Relaxed structures: Mg2AlN2I

In Mg2AlN2I, one Mg atom in 10 (4-fold site) was replaced by Li, Co or Ga. All runs used one cell of 30 atoms, in which the atoms and the lattice relaxed.

Mg2AlN2I (I-4m2), relaxed in r2SCAN (VASP):
{"group": "I-4m2", "cell": {"a": 3.905, "c": 11.498}, "sites": [["Al", "2c", 0, 0.5, 0.25], ["I", "2a", 0, 0, 0], ["Mg", "2b", 0, 0, 0.5], ["Mg", "2d", 0, 0.5, 0.75], ["N", "4e", 0, 0, 0.3123]]}

Mg2AlN2I (I-4m2), relaxed in PBEsol (VASP):
{"group": "I-4m2", "cell": {"a": 3.914, "c": 11.364}, "sites": [["Al", "2c", 0, 0.5, 0.25], ["I", "2a", 0, 0, 0], ["Mg", "2b", 0, 0, 0.5], ["Mg", "2d", 0, 0.5, 0.75], ["N", "4e", 0, 0, 0.3123]]}

Li substituting for Mg (4-fold site) in Mg2AlN2I (I-4m2), 1 in 10, spin-polarized, relaxed in r2SCAN (VASP):
{"group": "I-4", "cell": {"a": 8.712, "c": 11.453}, "sites": [["Al", "2d", 0, 0.5, 0.75], ["Al", "8g", 0.0979, 0.7902, 0.25], ["I", "2a", 0, 0, 0], ["I", "8g", 0.101, 0.3003, 0.4988], ["Li", "2c", 0, 0.5, 0.25], ["Mg", "2b", 0, 0, 0.5], ["Mg", "8g", 0.0959, 0.8005, 0.7487], ["Mg", "8g", 0.0997, 0.3014, 0.0005], ["N", "4e", 0, 0, 0.3135], ["N", "8g", 0.1004, 0.2986, 0.1887], ["N", "8g", 0.1014, 0.3015, 0.813]]}

Li substituting for Mg (4-fold site) in Mg2AlN2I (I-4m2), 1 in 10, spin-polarized, relaxed in PBEsol (VASP):
{"group": "I-4", "cell": {"a": 8.735, "c": 11.3}, "sites": [["Al", "2d", 0, 0.5, 0.75], ["Al", "8g", 0.0976, 0.789, 0.25], ["I", "2a", 0, 0, 0], ["I", "8g", 0.1007, 0.3003, 0.4987], ["Li", "2c", 0, 0.5, 0.25], ["Mg", "2b", 0, 0, 0.5], ["Mg", "8g", 0.096, 0.8008, 0.7499], ["Mg", "8g", 0.0999, 0.3011, 0.0009], ["N", "4e", 0, 0, 0.3131], ["N", "8g", 0.1002, 0.2986, 0.1885], ["N", "8g", 0.1018, 0.3017, 0.8129]]}

Co substituting for Mg (4-fold site) in Mg2AlN2I (I-4m2), 1 in 10, spin-polarized, relaxed in r2SCAN (VASP):
{"group": "I-4", "cell": {"a": 8.708, "c": 11.515}, "sites": [["Al", "2d", 0, 0.5, 0.75], ["Al", "8g", 0.0996, 0.797, 0.25], ["Co", "2c", 0, 0.5, 0.25], ["I", "2a", 0, 0, 0], ["I", "8g", 0.101, 0.2996, 0.5002], ["Mg", "2b", 0, 0, 0.5], ["Mg", "8g", 0.0989, 0.8005, 0.7497], ["Mg", "8g", 0.0993, 0.3016, 0.9995], ["N", "4e", 0, 0, 0.3125], ["N", "8g", 0.0987, 0.3019, 0.1881], ["N", "8g", 0.1008, 0.3002, 0.8123]]}

Co substituting for Mg (4-fold site) in Mg2AlN2I (I-4m2), 1 in 10, spin-polarized, relaxed in PBEsol (VASP):
{"group": "I-4", "cell": {"a": 8.718, "c": 11.377}, "sites": [["Al", "2d", 0, 0.5, 0.75], ["Al", "8g", 0.0995, 0.7962, 0.25], ["Co", "2c", 0, 0.5, 0.25], ["I", "2a", 0, 0, 0], ["I", "8g", 0.1015, 0.2993, 0.5004], ["Mg", "2b", 0, 0, 0.5], ["Mg", "8g", 0.0989, 0.3024, 0.9997], ["Mg", "8g", 0.099, 0.8007, 0.7501], ["N", "4e", 0, 0, 0.3122], ["N", "8g", 0.0975, 0.3041, 0.1888], ["N", "8g", 0.1012, 0.3003, 0.8123]]}

Ga substituting for Mg (4-fold site) in Mg2AlN2I (I-4m2), 1 in 10, relaxed in r2SCAN (VASP):
{"group": "I-4", "cell": {"a": 8.757, "c": 11.445}, "sites": [["Al", "2d", 0, 0.5, 0.75], ["Al", "8g", 0.1015, 0.806, 0.2494], ["Ga", "2c", 0, 0.5, 0.25], ["I", "2a", 0, 0, 0], ["I", "8g", 0.1021, 0.2979, 0.5016], ["Mg", "2b", 0, 0, 0.5], ["Mg", "8g", 0.0983, 0.3027, 0.9975], ["Mg", "8g", 0.1028, 0.8, 0.7495], ["N", "4e", 0, 0, 0.3094], ["N", "8g", 0.0953, 0.3084, 0.1888], ["N", "8g", 0.0996, 0.2987, 0.8102]]}

Ga substituting for Mg (4-fold site) in Mg2AlN2I (I-4m2), 1 in 10, relaxed in PBEsol (VASP):
{"group": "I-4", "cell": {"a": 8.784, "c": 11.282}, "sites": [["Al", "2d", 0, 0.5, 0.75], ["Al", "8g", 0.1015, 0.8058, 0.2494], ["Ga", "2c", 0, 0.5, 0.25], ["I", "2a", 0, 0, 0], ["I", "8g", 0.1023, 0.2978, 0.5016], ["Mg", "2b", 0, 0, 0.5], ["Mg", "8g", 0.0982, 0.3029, 0.998], ["Mg", "8g", 0.1029, 0.8, 0.7494], ["N", "4e", 0, 0, 0.3095], ["N", "8g", 0.0952, 0.309, 0.1889], ["N", "8g", 0.0995, 0.2988, 0.8102]]}
